Relaxed structures: Pbam PbZrO3(001) on R3m BaTiO3(11-20)

1 cell of PbZrO3(001) on 3 of BaTiO3(11-20), with [100] along [1-102]; the film is strained by +1.7% and −3.7% in the plane and +0.7% along its normal. The learned potential PET-MAD placed the film on the substrate, for up to three pairs of terminations. DFT then relaxed up to 6 Å on each side of the interface, with the rest of the substrate held and the rest of the film rigid, and the same atoms of each slab alone.

The strained slab of Pbam PbZrO3(001) alone (72 O, 24 Pb and 24 Zr atoms), relaxed in r2SCAN+rVV10:
120
Lattice="0.0153 5.6645 0 -12.0047 0 0 0 0 36" pbc="T T F"
O -4.644 0.287 6.499
O -10.395 0.462 6.492
O -4.393 3.12 6.517
O -10.644 3.295 6.536
O -1.515 0.363 6.927
Zr -11.901 1.728 6.876
Zr -5.897 1.845 6.872
O -7.517 3.203 6.905
Zr -9.128 4.566 6.873
Zr -3.13 4.675 6.876
O -7.521 0.372 7.164
O -1.514 3.198 7.158
Pb -8.835 1.654 8.693
Pb -2.828 1.922 8.703
Pb -0.191 4.487 8.684
Pb -6.191 4.758 8.7
O -11.652 1.778 8.82
O -5.654 1.776 8.818
O -9.374 4.639 8.819
O -3.381 4.617 8.82
O -7.523 0.374 10.407
O -1.512 3.204 10.4
O -1.522 0.375 10.677
O -7.512 3.206 10.694
Zr -6.001 1.812 10.894
Zr -0.004 1.76 10.9
Zr -9.025 4.598 10.893
Zr -3.016 4.65 10.899
O -4.668 0.187 11.197
O -10.381 0.552 11.204
O -4.372 3.024 11.197
O -10.651 3.381 11.197
O -6.396 1.503 12.941
Pb -9.027 1.602 12.939
Pb -3.064 1.989 12.944
O -0.397 2.062 12.941
Pb -11.955 4.426 12.939
O -2.634 4.353 12.941
Pb -5.987 4.803 12.944
O -8.633 4.904 12.941
O -4.685 0.166 14.73
O -10.361 0.579 14.727
O -4.353 3.003 14.726
O -10.679 3.411 14.727
Zr -0.016 1.747 15.008
Zr -6.007 1.824 15.009
Zr -9.02 4.586 15.008
Zr -3.007 4.664 15.009
O -1.518 0.372 15.201
O -7.515 3.204 15.183
O -7.523 0.373 15.423
O -1.515 3.204 15.428
Pb -8.946 1.571 17.065
O -5.641 1.68 17.065
O -11.623 1.926 17.065
Pb -2.976 2.027 17.069
Pb -0.038 4.385 17.062
O -3.41 4.485 17.066
O -9.391 4.729 17.065
Pb -6.069 4.841 17.069
O -7.527 0.378 18.707
O -1.511 3.208 18.702
O -1.523 0.377 18.929
O -7.511 3.208 18.947
Zr -0.017 1.747 19.122
Zr -6.007 1.824 19.122
Zr -9.019 4.586 19.122
Zr -3.006 4.665 19.123
O -4.689 0.162 19.398
O -10.365 0.575 19.404
O -4.35 3 19.404
O -10.673 3.405 19.406
O -6.396 1.503 21.189
Pb -9.027 1.602 21.188
Pb -3.064 1.989 21.193
O -0.397 2.062 21.19
Pb -11.955 4.426 21.188
O -2.634 4.353 21.19
Pb -5.987 4.803 21.193
O -8.633 4.904 21.189
O -4.685 0.166 22.979
O -10.361 0.579 22.976
O -4.353 3.003 22.975
O -10.679 3.411 22.975
Zr -0.016 1.747 23.257
Zr -6.007 1.824 23.258
Zr -9.02 4.586 23.257
Zr -3.007 4.664 23.258
O -1.518 0.372 23.45
O -7.515 3.204 23.432
O -7.523 0.373 23.672
O -1.515 3.204 23.677
Pb -8.946 1.576 25.301
O -5.627 1.677 25.314
O -11.625 1.902 25.314
Pb -2.951 2.015 25.313
Pb -0.069 4.396 25.302
O -3.407 4.512 25.315
O -9.402 4.726 25.314
Pb -6.072 4.844 25.308
O -7.526 0.377 26.817
O -1.508 3.212 26.816
O -1.531 0.384 27.34
O -7.511 3.209 27.339
Zr -11.993 1.787 27.384
Zr -5.988 1.792 27.385
Zr -9.042 4.622 27.385
Zr -3.036 4.626 27.385
O -10.229 0.747 27.682
O -4.212 2.822 27.677
O -10.81 3.58 27.684
O -4.812 5.652 27.675
O -6.55 1.404 29.359
O -0.551 2.17 29.36
O -2.473 4.239 29.358
O -8.467 5.007 29.359
Pb -8.846 1.545 29.486
Pb -2.847 2.035 29.496
Pb -0.179 4.37 29.497
Pb -6.176 4.869 29.494

The interface (21 Ba, 135 O, 24 Pb, 21 Ti and 24 Zr atoms), relaxed in r2SCAN+rVV10:
225
Lattice="0.0153 5.6645 0 -12.0047 0 0 0 0 57.6" pbc="T T F"
O -10.03 4.232 6.717
O -6.028 4.232 6.717
O -2.026 4.232 6.717
Ba -8.007 5.642 7.749
Ba -4.006 5.642 7.749
Ba -0.004 5.642 7.749
O -8.044 2.667 7.893
O -4.043 2.667 7.893
O -0.041 2.667 7.893
Ti -10 3.031 7.972
Ti -5.999 3.031 7.972
Ti -1.997 3.031 7.972
O -10.047 1.244 9.233
O -6.046 1.244 9.233
O -2.044 1.244 9.233
O -10.034 4.158 9.384
O -6.033 4.158 9.384
O -2.031 4.158 9.384
Ti -9.947 0.079 10.691
Ti -5.945 0.079 10.691
Ti -1.943 0.079 10.691
Ba -7.998 2.823 10.747
Ba -3.997 2.823 10.747
Ba 0.005 2.823 10.747
O -8.064 5.612 10.694
O -4.062 5.612 10.694
O -0.061 5.612 10.694
O -10.043 1.338 12.112
O -6.042 1.338 12.112
O -2.04 1.338 12.112
O -10.036 4.17 12.147
O -6.034 4.17 12.147
O -2.032 4.17 12.147
O -8.064 2.771 13.543
O -4.062 2.771 13.543
O -0.06 2.771 13.543
Ti -9.958 2.886 13.543
Ti -5.956 2.886 13.543
Ti -1.955 2.886 13.543
Ba -7.99 5.661 13.543
Ba -3.989 5.661 13.543
Ba 0.013 5.661 13.543
O -10.036 4.17 14.939
O -6.034 4.17 14.939
O -2.032 4.17 14.939
O -10.043 1.338 14.974
O -6.042 1.338 14.974
O -2.04 1.338 14.974
Ti -9.966 0.054 16.37
Ti -5.964 0.054 16.37
Ti -1.962 0.054 16.37
Ba -7.998 2.829 16.37
Ba -3.997 2.829 16.37
Ba 0.005 2.829 16.37
O -8.056 5.604 16.37
O -4.054 5.604 16.37
O -0.053 5.604 16.37
O -10.043 1.338 17.766
O -6.042 1.338 17.766
O -2.04 1.338 17.766
O -10.036 4.17 17.801
O -6.034 4.17 17.801
O -2.032 4.17 17.801
O -8.064 2.771 19.197
O -4.062 2.771 19.197
O -0.06 2.771 19.197
Ti -9.958 2.886 19.197
Ti -5.956 2.886 19.197
Ti -1.955 2.886 19.197
Ba -7.99 5.661 19.197
Ba -3.989 5.661 19.197
Ba 0.013 5.661 19.197
O -10.044 1.329 20.586
O -10.038 4.173 20.628
O -6.03 4.163 20.574
O -2.038 4.162 20.567
O -6.05 1.346 20.68
O -2.044 1.354 20.679
Ba -7.958 2.808 21.961
Ba -3.996 2.816 22.019
Ba -0.027 2.834 21.951
Ti -9.918 5.644 21.986
O -8.083 5.592 22.031
O -4.062 5.627 22.002
Ti -5.901 0.071 22.095
Ti -1.968 0.078 22.093
O -0.09 5.615 22.056
O -10.037 1.459 23.255
O -5.982 4.16 23.381
O -2.102 4.153 23.375
O -2.071 1.246 23.565
O -6.062 1.261 23.553
O -10.062 4.396 23.58
Ti -9.964 2.697 24.569
O -0.053 2.77 24.611
O -8.08 2.779 24.658
Ti -5.985 2.966 24.731
Ti -1.926 2.963 24.718
Ba -8.083 0.015 25.038
Ba 0 0.055 25.007
O -4.098 2.707 24.979
Ba -3.988 5.48 25.57
O -10.116 1.578 25.974
O -6.291 4.067 26.119
O -1.744 4.08 26.094
O -2.433 0.615 27.525
O -8.424 0.304 27.805
O -5.386 0.337 27.859
Zr -9.918 1.705 28.06
O -8.562 3.247 28.103
O -11.562 0.354 28.191
Zr -6.865 4.587 28.191
Zr -1.159 4.604 28.174
O -11.557 3.258 28.27
Zr -3.918 1.758 28.411
O -2.773 3.41 28.479
O -5.551 3.045 28.691
Pb -9.996 4.431 29.75
Pb -0.656 1.673 30.127
O -9.91 1.8 30.158
Pb -6.978 2.004 30.205
O -7.283 4.506 30.211
O -1.33 4.937 30.197
O -3.71 1.337 30.287
Pb -3.88 4.528 30.453
O -5.68 2.972 31.966
O -11.396 3.348 31.992
O -11.725 0.58 32.098
O -5.382 0.147 32.158
Zr -10.025 1.741 32.284
Zr -4.036 1.752 32.35
O -2.592 3.251 32.29
Zr -0.945 4.584 32.284
Zr -7.026 4.66 32.305
O -8.528 0.364 32.524
O -2.532 0.34 32.723
O -8.526 3.174 32.718
Pb -1.056 1.52 34.357
O -4.428 1.621 34.361
O -10.409 1.865 34.36
Pb -7.087 1.977 34.364
Pb -9.949 4.371 34.36
O -6.644 4.48 34.36
O -0.621 4.726 34.36
Pb -3.979 4.827 34.364
O -2.529 0.344 35.998
O -8.53 3.178 36.002
O -8.529 0.343 36.242
O -2.526 3.177 36.225
Zr -10.037 1.721 36.418
Zr -4.024 1.8 36.418
Zr -1.02 4.547 36.418
Zr -7.009 4.624 36.417
O -5.368 0.135 36.699
O -11.691 0.541 36.701
O -5.691 2.962 36.693
O -11.367 3.375 36.7
O -3.652 1.489 38.485
Pb -0.968 1.562 38.483
Pb -7.005 1.939 38.488
O -9.651 2.04 38.485
O -7.398 4.303 38.485
Pb -10.029 4.402 38.483
Pb -4.067 4.789 38.488
O -1.4 4.862 38.485
O -5.37 0.138 40.27
O -11.697 0.547 40.271
O -5.687 2.966 40.274
O -11.363 3.38 40.271
Zr -10.038 1.722 40.552
Zr -4.024 1.8 40.553
Zr -1.019 4.547 40.552
Zr -7.01 4.624 40.553
O -8.533 0.339 40.727
O -2.521 3.172 40.745
O -2.532 0.34 40.972
O -8.526 3.174 40.967
Pb -1.056 1.52 42.606
O -4.428 1.621 42.61
O -10.409 1.865 42.609
Pb -7.087 1.977 42.613
Pb -9.949 4.371 42.608
O -6.644 4.48 42.609
O -0.621 4.726 42.609
Pb -3.979 4.827 42.613
O -2.529 0.344 44.246
O -8.53 3.178 44.251
O -8.529 0.343 44.491
O -2.526 3.177 44.474
Zr -10.037 1.721 44.666
Zr -4.024 1.8 44.667
Zr -1.02 4.547 44.666
Zr -7.009 4.624 44.666
O -5.368 0.135 44.948
O -11.691 0.541 44.95
O -5.691 2.962 44.942
O -11.367 3.375 44.948
O -3.685 1.456 46.736
Pb -0.991 1.581 46.719
Pb -7.002 1.927 46.718
O -9.673 2.06 46.733
O -7.362 4.285 46.737
Pb -10.045 4.419 46.717
Pb -4.042 4.765 46.721
O -1.372 4.893 46.732
O -11.788 0.708 48.548
O -5.804 2.78 48.576
O -11.251 3.549 48.566
O -5.219 5.606 48.601
Zr -9.995 1.742 48.817
Zr -3.988 1.777 48.824
Zr -7.054 4.595 48.824
Zr -1.047 4.58 48.819
O -8.531 0.336 48.973
O -2.536 3.197 48.977
O -2.503 0.367 49.235
O -8.524 3.171 49.235
O -4.582 1.539 50.803
O -10.597 1.979 50.795
O -6.463 4.363 50.805
O -0.447 4.818 50.797
Pb -4.234 4.944 50.84
Pb -0.817 1.397 50.872
Pb -6.807 2.113 50.862
Pb -10.228 4.227 50.86

The strained slab of Pbam PbZrO3(001) alone (72 O, 24 Pb and 24 Zr atoms), relaxed in r2SCAN+rVV10:
120
Lattice="0.0153 5.6645 0 -12.0047 0 0 0 0 38.4" pbc="T T F"
O -2.558 0.325 7.647
O -8.552 3.159 7.674
O -8.557 0.326 7.899
O -2.545 3.156 7.931
Zr -3.93 1.708 8.172
Zr -9.934 1.776 8.169
Zr -7.165 4.54 8.168
Zr -1.167 4.612 8.173
O -5.584 3.057 8.35
O -5.523 0.227 8.365
O -11.592 0.422 8.366
O -11.518 3.257 8.358
Pb -0.864 1.703 9.992
Pb -6.864 1.784 9.983
Pb -10.236 4.534 9.982
Pb -4.229 4.623 9.996
O -3.665 1.548 10.11
O -9.661 1.914 10.106
O -7.436 4.398 10.106
O -1.437 4.768 10.11
O -5.454 0.184 11.829
O -11.661 0.465 11.83
O -5.656 3.015 11.83
O -11.453 3.295 11.821
Zr -10.046 1.712 12.178
Zr -4.042 1.776 12.185
Zr -1.054 4.543 12.184
Zr -7.053 4.605 12.178
O -8.558 0.326 12.424
O -2.548 3.158 12.414
O -2.559 0.325 12.591
O -8.552 3.159 12.586
Pb -1.082 1.506 14.225
O -4.455 1.607 14.229
O -10.435 1.851 14.228
Pb -7.113 1.962 14.232
Pb -9.975 4.357 14.227
O -6.67 4.466 14.228
O -0.647 4.712 14.228
Pb -4.005 4.813 14.232
O -2.555 0.33 15.865
O -8.556 3.164 15.87
O -8.555 0.329 16.11
O -2.552 3.163 16.092
Zr -10.063 1.707 16.285
Zr -4.05 1.786 16.286
Zr -1.046 4.533 16.285
Zr -7.035 4.61 16.285
O -5.394 0.121 16.567
O -11.717 0.527 16.569
O -5.717 2.948 16.56
O -11.393 3.361 16.567
O -3.678 1.475 18.353
Pb -0.994 1.547 18.351
Pb -7.031 1.925 18.356
O -9.677 2.026 18.352
O -7.424 4.289 18.352
Pb -10.056 4.388 18.35
Pb -4.093 4.775 18.355
O -1.426 4.848 18.352
O -5.397 0.124 20.138
O -11.723 0.532 20.138
O -5.714 2.952 20.142
O -11.389 3.365 20.139
Zr -10.064 1.708 20.42
Zr -4.051 1.786 20.421
Zr -1.045 4.532 20.419
Zr -7.036 4.61 20.42
O -8.559 0.325 20.595
O -2.547 3.158 20.613
O -2.559 0.325 20.84
O -8.552 3.159 20.835
Pb -1.082 1.506 22.474
O -4.455 1.607 22.477
O -10.435 1.851 22.477
Pb -7.113 1.962 22.481
Pb -9.975 4.357 22.476
O -6.67 4.466 22.477
O -0.647 4.712 22.477
Pb -4.005 4.813 22.48
O -2.555 0.33 24.114
O -8.556 3.164 24.119
O -2.552 3.163 24.341
O -8.555 0.329 24.359
Zr -10.063 1.707 24.534
Zr -4.05 1.786 24.535
Zr -1.046 4.533 24.534
Zr -7.035 4.61 24.534
O -5.394 0.121 24.816
O -11.717 0.527 24.818
O -5.717 2.948 24.809
O -11.393 3.361 24.816
O -3.711 1.442 26.604
Pb -1.018 1.567 26.587
Pb -7.028 1.913 26.585
O -9.699 2.046 26.601
O -7.389 4.271 26.605
Pb -10.072 4.405 26.585
Pb -4.068 4.751 26.588
O -1.399 4.879 26.599
O -11.815 0.694 28.416
O -5.83 2.766 28.444
O -11.277 3.535 28.434
O -5.246 5.592 28.469
Zr -10.021 1.728 28.685
Zr -4.014 1.763 28.692
Zr -7.08 4.581 28.692
Zr -1.073 4.566 28.686
O -8.557 0.321 28.841
O -2.562 3.183 28.845
O -2.529 0.352 29.103
O -8.55 3.157 29.103
Pb -0.843 1.383 30.74
O -4.609 1.525 30.67
O -10.623 1.965 30.663
Pb -6.833 2.099 30.73
Pb -10.254 4.213 30.727
O -6.489 4.348 30.673
O -0.473 4.804 30.665
Pb -4.261 4.929 30.707

The interface (21 Ba, 135 O, 24 Pb, 21 Ti and 24 Zr atoms), relaxed in r2SCAN+rVV10:
225
Lattice="0.0153 5.6645 0 -12.0047 0 0 0 0 57.6" pbc="T T F"
O -10.03 4.232 6.554
O -6.028 4.232 6.554
O -2.026 4.232 6.554
Ba -8.007 5.642 7.586
Ba -4.006 5.642 7.586
Ba -0.004 5.642 7.586
O -8.044 2.667 7.729
O -4.043 2.667 7.729
O -0.041 2.667 7.729
Ti -10 3.031 7.809
Ti -5.999 3.031 7.809
Ti -1.997 3.031 7.809
O -10.047 1.244 9.07
O -6.046 1.244 9.07
O -2.044 1.244 9.07
O -10.034 4.158 9.221
O -6.033 4.158 9.221
O -2.031 4.158 9.221
Ti -9.947 0.079 10.528
Ti -5.945 0.079 10.528
Ti -1.943 0.079 10.528
O -8.064 5.612 10.531
O -4.062 5.612 10.531
O -0.061 5.612 10.531
Ba -7.998 2.823 10.584
Ba -3.997 2.823 10.584
Ba 0.005 2.823 10.584
O -10.043 1.338 11.949
O -6.042 1.338 11.949
O -2.04 1.338 11.949
O -10.036 4.17 11.984
O -6.034 4.17 11.984
O -2.032 4.17 11.984
O -8.064 2.771 13.38
O -4.062 2.771 13.38
O -0.06 2.771 13.38
Ti -9.958 2.886 13.38
Ti -5.956 2.886 13.38
Ti -1.955 2.886 13.38
Ba -7.99 5.661 13.38
Ba -3.989 5.661 13.38
Ba 0.013 5.661 13.38
O -10.043 1.338 14.811
O -6.042 1.338 14.811
O -2.04 1.338 14.811
O -10.036 4.17 14.776
O -6.034 4.17 14.776
O -2.032 4.17 14.776
Ti -9.966 0.054 16.207
Ti -5.964 0.054 16.207
Ti -1.962 0.054 16.207
Ba -7.998 2.829 16.207
Ba -3.997 2.829 16.207
Ba 0.005 2.829 16.207
O -8.056 5.604 16.207
O -4.054 5.604 16.207
O -0.053 5.604 16.207
O -10.043 1.338 17.602
O -6.042 1.338 17.602
O -2.04 1.338 17.602
O -10.036 4.17 17.638
O -6.034 4.17 17.638
O -2.032 4.17 17.638
O -8.064 2.771 19.034
O -4.062 2.771 19.034
O -0.06 2.771 19.034
Ti -9.958 2.886 19.034
Ti -5.956 2.886 19.034
Ti -1.955 2.886 19.034
Ba -7.99 5.661 19.034
Ba -3.989 5.661 19.034
Ba 0.013 5.661 19.034
O -2.034 4.146 20.4
O -10.033 4.158 20.412
O -6.037 4.169 20.409
O -10.045 1.344 20.515
O -6.038 1.344 20.492
O -2.035 1.331 20.527
Ba -8.001 2.8 21.793
Ba -3.976 2.795 21.824
Ba -0.006 2.803 21.845
Ti -9.989 0.059 21.895
Ti -5.92 0.052 21.863
Ti -1.916 0.066 21.945
O -8.084 5.603 21.901
O -4.06 5.586 21.877
O -0.045 5.578 21.855
O -10.019 4.116 23.194
O -6.028 4.128 23.163
O -2.033 4.087 23.157
O -10.103 1.192 23.402
O -6.013 1.212 23.35
O -2.032 1.208 23.4
O -8.022 2.605 24.548
Ti -9.956 2.94 24.544
Ti -6.005 2.96 24.526
Ti -1.97 3.019 24.597
O -4.043 2.677 24.696
O -0.07 2.679 24.742
Ba -7.999 5.583 24.705
Ba -4.071 5.645 24.928
Ba -11.883 5.631 25.314
O -6.109 4.132 25.839
O -2.027 4.324 25.809
O -9.935 4.043 25.902
O -10.959 0.348 28.032
Pb -5.169 3.041 27.973
O -8.766 2.285 28.177
Pb -11 2.643 28.194
O -4.721 5.252 28.171
Pb -2.381 5.253 28.17
Pb -8.578 5.641 28.233
O -2.861 3.085 28.27
O -6.485 3.785 29.843
O -0.675 1.544 29.943
O -0.987 4.383 29.928
O -7.145 0.911 29.969
O -9.617 4.367 30.004
Zr -8.23 2.726 30.122
Zr -11.372 5.623 30.134
Zr -2.323 2.682 30.208
Zr -5.311 5.579 30.162
O -3.89 1.353 30.387
O -9.946 1.498 30.558
O -3.79 4.203 30.75
O -11.637 0.015 32.213
Pb -8.316 0.138 32.23
O -7.97 2.629 32.212
Pb -5.242 2.956 32.239
O -5.765 5.438 32.244
Pb -11.265 2.514 32.288
O -1.907 2.884 32.27
Pb -2.345 5.337 32.261
O -9.825 1.327 33.878
O -3.809 4.158 33.873
O -3.821 1.327 34.1
O -9.809 4.157 34.117
Zr -2.315 2.696 34.293
Zr -8.305 2.774 34.293
Zr -11.317 5.535 34.293
Zr -5.304 5.614 34.294
O -6.987 1.111 34.568
O -0.658 1.525 34.575
O -6.648 3.949 34.574
O -0.966 4.355 34.576
Pb -8.301 0.088 36.364
O -10.947 0.189 36.36
O -8.694 2.453 36.36
Pb -11.325 2.551 36.358
Pb -5.362 2.939 36.363
O -2.696 3.012 36.36
O -4.932 5.303 36.36
Pb -2.248 5.376 36.358
O -6.983 1.116 38.149
O -0.654 1.529 38.147
O -6.651 3.952 38.146
O -0.973 4.361 38.146
Zr -2.314 2.696 38.427
Zr -8.306 2.774 38.428
Zr -11.318 5.536 38.428
Zr -5.305 5.614 38.428
O -3.817 1.321 38.62
O -9.813 4.153 38.602
O -9.821 1.323 38.843
O -3.813 4.154 38.848
O -11.705 0.014 40.484
Pb -8.382 0.126 40.489
Pb -11.244 2.521 40.484
O -7.939 2.63 40.485
O -1.916 2.876 40.484
Pb -5.274 2.976 40.488
Pb -2.336 5.334 40.482
O -5.709 5.435 40.485
O -9.825 1.327 42.127
O -3.809 4.158 42.122
O -3.821 1.327 42.349
O -9.809 4.157 42.366
Zr -2.315 2.696 42.542
Zr -8.305 2.774 42.542
Zr -11.317 5.535 42.542
Zr -5.304 5.614 42.542
O -6.987 1.111 42.817
O -0.658 1.525 42.824
O -6.648 3.949 42.823
O -0.966 4.355 42.825
Pb -8.301 0.088 44.613
O -10.947 0.189 44.609
O -8.694 2.453 44.609
Pb -11.325 2.551 44.607
Pb -5.362 2.939 44.612
O -2.696 3.012 44.609
O -4.932 5.303 44.609
Pb -2.248 5.376 44.607
O -6.983 1.116 46.398
O -0.654 1.529 46.395
O -6.651 3.952 46.395
O -0.973 4.361 46.395
Zr -2.308 2.705 46.662
Zr -8.304 2.767 46.669
Zr -11.321 5.544 46.669
Zr -5.313 5.605 46.664
O -3.816 1.321 46.828
O -9.819 4.148 46.807
O -9.82 1.32 47.156
O -3.81 4.154 47.163
O -7.991 2.738 48.746
O -1.974 2.727 48.744
O -11.643 5.568 48.744
O -5.639 5.581 48.746
Pb -8.474 0.093 48.881
Pb -11.153 2.565 48.862
Pb -5.152 2.92 48.881
Pb -2.468 5.392 48.86
O -9.823 1.326 50.383
O -3.805 4.159 50.388
O -3.823 1.329 50.74
Zr -2.198 2.656 50.694
Zr -8.205 2.824 50.699
Zr -11.424 5.49 50.697
Zr -5.415 5.654 50.695
O -9.808 4.159 50.754
O -6.972 1.222 51.03
O -0.674 1.409 51.045
O -6.661 4.056 51.016
O -0.946 4.24 51.022

The strained slab of Pbam PbZrO3(001) alone (72 O, 24 Pb and 24 Zr atoms), relaxed in r2SCAN+rVV10:
120
Lattice="0.0153 5.6645 0 -12.0047 0 0 0 0 36" pbc="T T F"
Pb -8.498 0.128 6.535
Pb -11.112 2.516 6.541
Pb -5.108 2.96 6.539
Pb -2.486 5.345 6.54
O -10.783 0.302 6.647
O -8.825 2.341 6.646
O -2.82 3.133 6.647
O -4.774 5.173 6.647
O -7.128 0.911 8.342
O -0.487 1.724 8.34
O -6.479 3.745 8.346
O -1.109 4.557 8.343
O -3.809 1.326 8.621
Zr -8.273 2.729 8.612
Zr -2.272 2.743 8.613
O -9.798 4.153 8.625
Zr -11.323 5.577 8.613
Zr -5.322 5.565 8.613
O -9.808 1.323 9.16
O -3.794 4.158 9.16
O -11.704 0.03 10.684
Pb -8.361 0.131 10.704
Pb -11.246 2.512 10.704
O -7.907 2.61 10.684
O -1.903 2.864 10.683
Pb -5.248 2.969 10.699
Pb -2.343 5.338 10.699
O -5.693 5.445 10.683
O -9.811 1.325 12.327
O -3.795 4.156 12.323
O -3.808 1.325 12.55
O -9.795 4.155 12.567
Zr -2.301 2.695 12.743
Zr -8.291 2.772 12.743
Zr -11.303 5.533 12.743
Zr -5.29 5.612 12.743
O -6.973 1.109 13.018
O -0.644 1.523 13.025
O -6.634 3.947 13.024
O -0.952 4.353 13.026
Pb -8.287 0.086 14.813
O -10.933 0.188 14.81
Pb -11.311 2.55 14.808
O -8.68 2.451 14.81
Pb -5.348 2.937 14.813
O -2.681 3.01 14.81
O -4.918 5.301 14.81
Pb -2.234 5.374 14.808
O -6.969 1.114 16.599
O -0.64 1.527 16.596
O -6.637 3.95 16.595
O -0.959 4.359 16.596
Zr -2.3 2.694 16.877
Zr -8.291 2.772 16.878
Zr -11.304 5.534 16.878
Zr -5.291 5.612 16.878
O -3.803 1.32 17.07
O -9.799 4.151 17.052
O -9.807 1.321 17.292
O -3.799 4.152 17.297
O -11.691 0.012 18.934
Pb -8.368 0.124 18.938
Pb -11.23 2.519 18.934
O -7.925 2.628 18.934
O -1.902 2.874 18.934
Pb -5.261 2.975 18.938
Pb -2.322 5.333 18.931
O -5.695 5.433 18.935
O -9.811 1.325 20.576
O -3.795 4.156 20.572
O -3.808 1.325 20.799
O -9.795 4.155 20.816
Zr -2.301 2.695 20.992
Zr -8.291 2.772 20.991
Zr -11.303 5.533 20.991
Zr -5.29 5.612 20.992
O -6.973 1.109 21.267
O -0.644 1.523 21.273
O -6.634 3.947 21.273
O -0.952 4.353 21.275
Pb -8.287 0.086 23.062
O -10.933 0.188 23.058
Pb -11.311 2.55 23.057
O -8.68 2.451 23.058
Pb -5.348 2.937 23.062
O -2.681 3.01 23.059
O -4.918 5.301 23.059
Pb -2.234 5.374 23.057
O -6.969 1.114 24.848
O -0.64 1.527 24.845
O -6.637 3.95 24.844
O -0.959 4.359 24.845
Zr -2.294 2.704 25.112
Zr -8.29 2.766 25.119
Zr -11.307 5.542 25.119
Zr -5.299 5.603 25.114
O -3.802 1.319 25.278
O -9.805 4.146 25.257
O -9.806 1.319 25.606
O -3.796 4.152 25.613
O -7.977 2.736 27.195
O -1.96 2.726 27.193
O -11.629 5.566 27.194
O -5.625 5.579 27.195
Pb -8.46 0.091 27.331
Pb -11.139 2.564 27.312
Pb -5.137 2.918 27.331
Pb -2.454 5.391 27.309
O -9.809 1.325 28.832
O -3.791 4.157 28.838
Zr -2.184 2.655 29.144
Zr -8.191 2.822 29.149
Zr -11.41 5.488 29.147
Zr -5.401 5.652 29.145
O -3.809 1.328 29.19
O -9.794 4.157 29.204
O -6.958 1.221 29.48
O -0.66 1.407 29.495
O -6.647 4.054 29.466
O -0.932 4.238 29.471
